Relaxed surfaces of Nd3NSe3 (Pnma)

Miller indices refer to the conventional cell with roughly a = 12.9 Å, b = 4.1 Å, c = 13.5 Å. A slab's termination, or an adsorbate's site, needn't be the most stable one. Unless it was free, the lattice is the bulk crystal's, which may come from another functional.

A (100) slab (4 N, 12 Nd and 12 Se atoms), relaxed in r2SCAN+rVV10:
28
Lattice="4.1109 0 0 0 13.4309 0 0 0 27.7258" pbc="T T F"
Se 1.028 9.331 7.688
Nd 3.083 11.495 8.137
Se 1.028 0.059 8.784
Se 3.083 5.228 9.515
Nd 3.083 8.37 9.683
Nd 3.083 2.09 10.17
N 3.083 10.691 10.187
N 1.028 2.709 11.221
Nd 1.028 11.364 11.245
Nd 1.028 4.992 11.521
Se 1.028 8.17 11.807
Se 3.083 0.062 12.318
Nd 1.028 1.869 13.381
Se 3.083 4.154 13.567
Se 1.028 10.869 14.159
Nd 3.083 8.584 14.345
Se 1.028 6.777 15.408
Se 3.083 1.455 15.919
Nd 3.083 11.707 16.205
Nd 3.083 4.649 16.481
N 3.083 9.424 16.505
N 1.028 3.976 17.538
Nd 1.028 8.806 17.555
Nd 1.028 1.655 18.043
Se 1.028 11.943 18.211
Se 3.083 6.774 18.941
Nd 1.028 4.78 19.589
Se 3.083 2.616 20.037

A (001) slab (4 N, 12 Nd and 12 Se atoms), relaxed in r2SCAN+rVV10:
28
Lattice="4.1109 0 0 0 12.7841 0 0 0 28.8834" pbc="T T F"
Se 3.083 7.855 7.817
Se 3.083 11.552 9.235
Nd 1.028 9.004 9.433
Nd 1.028 0.753 9.524
Nd 3.083 5.91 9.913
Se 3.083 2.912 10.042
N 1.028 6.858 10.526
N 1.028 0.541 11.718
Se 3.083 9.255 11.888
Nd 3.083 12.209 12.411
Nd 1.028 2.733 12.539
Nd 1.028 7.371 12.731
Se 3.083 5.193 13.013
Se 3.083 1.704 14.345
Se 1.028 11.081 14.539
Se 1.028 7.591 15.871
Nd 3.083 5.413 16.153
Nd 3.083 10.051 16.344
Nd 1.028 0.576 16.473
Se 1.028 3.529 16.995
N 3.083 12.243 17.166
N 3.083 5.926 18.357
Se 1.028 9.872 18.842
Nd 1.028 6.874 18.97
Nd 3.083 12.031 19.36
Nd 3.083 3.78 19.451
Se 1.028 1.232 19.648
Se 1.028 4.929 21.066

A (101) slab (8 N, 24 Nd and 24 Se atoms), relaxed in r2SCAN+rVV10:
56
Lattice="4.1109 0 0 0 18.5424 0 0 0 34.7141" pbc="T T F"
Se 1.028 1.512 7.721
Se 3.083 12.364 8.58
Nd 3.083 3.485 8.733
Nd 3.083 0.149 9.499
Se 1.028 5.06 10.019
Nd 1.028 13.689 9.983
N 3.083 2.138 10.501
Nd 3.083 10.846 11.121
Se 1.028 17.816 11.312
Se 1.028 8.527 11.448
N 1.028 12.031 11.463
Nd 1.028 2.355 11.746
Nd 3.083 6.515 12.039
Se 3.083 14.725 12.005
Nd 1.028 13.024 13.523
Se 1.028 4.729 13.558
Nd 3.083 17.112 13.762
Se 3.083 1.556 13.905
Se 3.083 10.987 14.117
N 3.083 7.412 14.2
Nd 1.028 8.652 14.492
N 1.028 17.393 14.989
Nd 3.083 5.56 15.516
Se 3.083 14.43 15.597
Nd 1.028 1.006 15.902
Nd 1.028 16.096 16.881
Se 1.028 10.189 17.084
Se 1.028 6.71 17.27
Se 3.083 3.018 17.444
Se 3.083 18.082 17.63
Nd 3.083 12.175 17.833
Nd 3.083 8.723 18.812
Se 1.028 13.841 19.117
Nd 1.028 4.169 19.198
N 3.083 10.877 19.725
Nd 3.083 1.076 20.222
N 1.028 2.316 20.514
Se 1.028 17.284 20.597
Se 1.028 8.173 20.809
Nd 1.028 11.159 20.952
Se 3.083 5 21.156
Nd 3.083 15.247 21.191
Nd 1.028 3.214 22.675
Se 1.028 13.546 22.709
Nd 3.083 7.373 22.969
Se 3.083 1.201 23.266
N 3.083 16.24 23.252
Se 3.083 10.455 23.402
Nd 1.028 17.425 23.593
N 1.028 7.591 24.213
Se 3.083 4.669 24.695
Nd 3.083 14.582 24.731
Nd 1.028 9.579 25.215
Nd 1.028 6.243 25.981
Se 1.028 15.907 26.134
Se 3.083 8.216 26.994
